Relaxed surfaces of CsZn4Ga3Al2Se9Te3 (P1)

Miller indices refer to the conventional cell with roughly a = 8.9 Å, b = 8.9 Å, c = 8.9 Å, alpha = 107.1°, beta = 107.6°, gamma = 107.8°. A slab's termination, or an adsorbate's site, needn't be the most stable one. Unless it was free, the lattice is the bulk crystal's, which may come from another functional.

A (010) slab (4 Al, 2 Cs, 6 Ga, 18 Se, 6 Te and 8 Zn atoms), relaxed in r2SCAN+rVV10 with the first 20 atoms held:
44
Lattice="8.913 0 0 -2.6907 8.4937 0 0 0 31.7899" pbc="T T F"
Zn 6.119 1.052 12.493
Te 1.821 5.338 13.031
Ga 6.239 6.857 13.076
Se 4.411 2.398 13.588
Ga -0.044 3.621 13.569
Se 4.362 7.935 14.114
Zn 2.571 0.878 14.177
Te 6.937 4.995 14.785
Se 0.886 2.262 15.297
Zn 7.994 0.772 15.935
Se 0.925 7.775 15.855
Cs 3.459 4.962 16.478
Al -0.855 6.421 16.719
Se 6.119 2.039 16.921
Se 6.125 7.555 17.583
Ga 4.5 0.507 17.785
Se -0.029 4.737 18.162
Te 2.51 1.969 18.647
Zn 6.978 3.293 18.835
Se 2.617 7.312 19.312
Se 6.487 2.809 8.236
Cs 0.165 0.165 8.944
Se -0.05 5.698 9.176
Al 4.845 1.808 9.514
Se 2.759 2.761 9.804
Ga 7.311 4.191 10.048
Se 2.707 8.264 10.492
Te 5.242 5.555 10.999
Zn 0.718 6.837 11.111
Se 8.017 2.47 11.672
Al 3.489 3.727 11.832
Se -0.967 8.257 12.227
Al 0.781 0.185 19.496
Se 5.054 4.508 19.831
Zn 0.668 5.961 20.089
Te 8.012 1.771 20.728
Ga 3.465 2.971 20.87
Ga 6.008 0.212 21.228
Se -0.984 7.326 21.249
Zn 5.897 6.123 21.299
Se 1.481 4.208 21.771
Zn 2.929 5.725 22.542
Te 4.296 1.42 22.715
Se 4.503 7.265 22.952

A (1-10) slab (4 Al, 2 Cs, 6 Ga, 18 Se, 6 Te and 8 Zn atoms), relaxed in r2SCAN+rVV10 with the first 17 atoms held:
44
Lattice="8.9097 0 0 -3.6054 9.0498 0 0 0 30.2874" pbc="T T F"
Al 2.774 1.696 12.592
Te 1.753 4.131 12.833
Se 0.92 0.326 13.123
Zn -1.759 7.12 13.284
Zn 6.318 3.299 13.671
Se 5.333 5.532 13.804
Se 4.439 1.761 14.322
Al 1.591 8.54 14.361
Se 0.04 6.842 14.901
Zn 0.118 0.953 15.389
Se -0.818 3.211 15.386
Te 3.625 8.155 15.944
Cs 2.772 4.465 16.55
Se 1.955 0.773 17.006
Zn -0.853 7.52 17.088
Ga 7.12 3.546 17.544
Se 6.219 5.826 17.545
Se 1.902 7.843 8.227
Te 0.636 3.719 8.467
Zn 2.328 5.571 8.723
Cs -3.505 8.993 9.318
Se 4.53 5.282 9.797
Se 3.503 1.314 10.333
Ga 0.906 8.095 10.326
Zn 5.166 3.076 10.424
Ga -0.083 4.383 10.816
Se -0.965 6.661 10.944
Se 7.238 2.667 11.489
Ga 3.723 5.671 12.049
Te 2.852 8.156 12.078
Se 5.281 2.096 18.107
Ga 2.61 8.942 18.201
Se 1.017 7.175 18.65
Ga 1.077 1.083 19.228
Te 0.233 3.605 19.258
Al 5.294 6.176 19.756
Te 4.399 8.651 20.12
Se 3.533 4.788 20.236
Zn -0.374 7.837 20.42
Zn 4.569 2.64 20.487
Se 2.71 1.015 21.009
Al -1.514 3.917 21.172
Se -1.868 6.235 21.507
Se 6.262 2.299 22.204

A (110) slab (6 Al, 3 Cs, 9 Ga, 27 Se, 9 Te and 12 Zn atoms), relaxed in r2SCAN+rVV10 with the first 22 atoms held:
66
Lattice="8.9097 0 0 0.0791 14.3927 0 0 0 29.5979" pbc="T T F"
Se 4.439 5.018 12.715
Al 2.774 3.288 12.782
Se 3.527 1.045 13.172
Ga 1.126 9.905 13.37
Zn 0.118 6.085 13.522
Se 2.721 11.697 13.47
Se 1.955 7.703 13.701
Se 0.92 3.82 14.152
Cs 0.08 0.052 14.534
Ga 6.157 8.872 14.602
Te 8.05 10.728 14.872
Al 5.196 5.059 14.986
Te 6.423 2.737 15.406
Te 7.231 6.642 15.37
Ga 4.428 1.046 15.452
Zn 3.705 11.566 15.703
Se 5.479 13.281 15.789
Zn 2.753 7.787 16.003
Se 4.581 9.39 16.318
Zn 1.846 3.984 16.407
Se 3.645 5.601 16.683
Se 2.575 1.64 16.883
Se 7.158 12.144 8.126
Se 6.154 8.209 8.634
Al 5.711 10.465 8.728
Se 5.414 4.464 8.88
Se 4.826 0.506 9.151
Ga 4.059 2.704 9.334
Se 3.578 10.959 9.574
Zn 3.241 13.302 9.623
Cs 2.887 7.191 10.085
Te 1.767 3.522 10.233
Ga 8.785 1.703 10.392
Al 7.862 12.151 10.373
Te 0.207 9.873 10.837
Te 0.989 13.783 10.784
Ga 7.088 8.196 10.873
Zn 6.282 4.456 11.163
Se 8.119 6.061 11.213
Zn 5.412 0.538 11.63
Se 7.139 2.252 11.954
Zn 4.53 11.079 11.98
Se 6.365 12.717 12.131
Se 5.271 8.775 12.35
Al 0.23 10.438 17.293
Se 1.879 12.193 17.268
Se 0.94 8.212 17.63
Se 8.883 4.524 17.897
Se 8.139 0.485 17.962
Ga 7.281 2.719 18.01
Zn 6.385 13.251 18.098
Se 7.204 10.978 18.561
Ga 3.641 1.703 19.159
Cs 6.237 7.241 19.201
Te 5.481 3.451 19.632
Al 2.74 12.063 19.575
Zn 1.451 4.394 19.782
Zn 0.522 0.391 19.934
Te 4.671 13.802 19.969
Ga 1.749 8.197 20.058
Te 3.758 9.849 20.304
Zn 8.59 10.873 20.538
Se 2.766 6.121 20.554
Se 1.863 2.203 20.724
Se 1.03 12.768 21.125
Se 8.786 8.73 21.41

A (110) slab (6 Al, 3 Cs, 9 Ga, 27 Se, 9 Te and 12 Zn atoms), relaxed in r2SCAN+rVV10 with the first 22 atoms held:
66
Lattice="8.9097 0 0 0.0791 14.3927 0 0 0 29.5979" pbc="T T F"
Se 4.439 5.018 12.715
Al 2.774 3.288 12.782
Se 3.527 1.045 13.172
Ga 1.126 9.905 13.37
Zn 0.118 6.085 13.522
Se 2.721 11.697 13.47
Se 1.955 7.703 13.701
Se 0.92 3.82 14.152
Cs 0.08 0.052 14.534
Ga 6.157 8.872 14.602
Te 8.05 10.728 14.872
Al 5.196 5.059 14.986
Te 6.423 2.737 15.406
Te 7.231 6.642 15.37
Ga 4.428 1.046 15.452
Zn 3.705 11.566 15.703
Se 5.479 13.281 15.789
Zn 2.753 7.787 16.003
Se 4.581 9.39 16.318
Zn 1.846 3.984 16.407
Se 3.645 5.601 16.683
Se 2.575 1.64 16.883
Se 7.17 12.143 8.134
Se 6.157 8.215 8.646
Al 5.717 10.474 8.739
Se 5.435 4.458 8.88
Se 4.817 0.51 9.156
Ga 4.058 2.714 9.339
Se 3.581 10.966 9.581
Zn 3.223 13.311 9.63
Cs 2.889 7.183 10.071
Ga 8.717 1.714 10.246
Te 1.771 3.518 10.247
Al 7.879 12.165 10.38
Te 0.209 9.874 10.846
Te 0.981 13.815 10.788
Ga 7.092 8.197 10.881
Zn 6.288 4.437 11.165
Se 8.116 6.06 11.222
Zn 5.423 0.554 11.625
Se 7.159 2.248 11.942
Zn 4.535 11.09 11.973
Se 6.367 12.724 12.131
Se 5.27 8.782 12.357
Al 0.219 10.441 17.29
Se 1.879 12.186 17.28
Se 0.935 8.213 17.633
Se 8.882 4.526 17.901
Se 8.133 0.49 17.972
Ga 7.27 2.726 18
Zn 6.379 13.256 18.093
Se 7.197 10.98 18.572
Ga 3.634 1.703 19.152
Cs 6.231 7.241 19.192
Te 5.478 3.444 19.647
Al 2.734 12.073 19.579
Zn 1.446 4.383 19.781
Zn 0.515 0.4 19.94
Ga 1.749 8.191 20.031
Te 4.67 13.805 19.972
Te 3.744 9.855 20.344
Zn 8.589 10.887 20.535
Se 2.757 6.118 20.562
Se 1.866 2.202 20.734
Se 1.028 12.775 21.135
Se 8.807 8.744 21.414

A (101) slab (6 Al, 3 Cs, 9 Ga, 27 Se, 9 Te and 12 Zn atoms), relaxed in r2SCAN+rVV10 with the first 25 atoms held:
66
Lattice="8.8969 0 0 -0.1128 14.3797 0 0 0 29.7456" pbc="T T F"
Se 5.151 8.746 12.485
Ga 2.657 3.418 12.726
Se 4.409 5.081 12.738
Te 3.416 0.955 13.167
Al 0.869 9.97 13.571
Se 2.542 11.644 13.553
Zn 8.782 6.06 13.749
Se 1.747 7.747 13.815
Se 0.796 3.805 14.175
Cs -0.068 14.306 14.63
Zn 6.156 8.792 14.705
Ga 5.322 5.056 14.973
Se 7.928 10.593 14.979
Se 7.076 6.622 15.379
Ga 4.392 1.015 15.634
Te 6.405 2.694 15.563
Zn 3.549 11.532 15.777
Al 2.712 7.838 16.003
Se 5.312 13.251 15.956
Se 4.47 9.367 16.399
Zn 1.673 3.765 16.457
Te 3.592 5.532 16.843
Se 2.535 1.537 17.02
Ga -0.073 10.589 17.261
Se 1.68 12.252 17.273
Se 7.063 12.336 8.165
Te 6.091 8.174 8.475
Ga 5.586 10.629 8.688
Se 5.225 4.482 8.88
Se 4.607 0.593 9.252
Al 3.844 2.824 9.5
Se 3.42 10.992 9.613
Zn 2.875 13.283 9.81
Cs 2.709 7.116 10.175
Se 1.735 3.442 10.363
Ga 7.889 12.176 10.382
Zn 0.167 1.638 10.709
Se 0.771 13.786 10.755
Ga 6.92 8.206 10.979
Te 0.102 9.867 10.992
Zn 6.201 4.505 11.126
Se 8.027 6.097 11.35
Al 5.482 0.618 11.548
Se 7.12 2.29 11.845
Zn 4.268 10.927 12.013
Te 6.246 12.7 12.337
Te 0.714 8.152 17.705
Se 8.765 4.465 17.987
Se 7.982 0.543 18.203
Al 7.058 2.794 18.186
Zn 6.014 13.223 18.332
Se 6.898 10.963 18.613
Zn 3.732 1.656 19.258
Cs 6.061 7.017 19.466
Ga 2.694 12.079 19.572
Se 5.403 3.321 19.67
Zn 1.352 4.412 19.871
Se 4.347 13.792 19.938
Al 0.505 0.535 20.056
Ga 1.637 8.222 20.312
Te 3.636 9.885 20.437
Zn 8.25 10.762 20.585
Se 1.835 2.245 20.848
Se 2.637 6.118 20.751
Te 0.8 12.78 21.39
Se 8.577 8.687 21.559
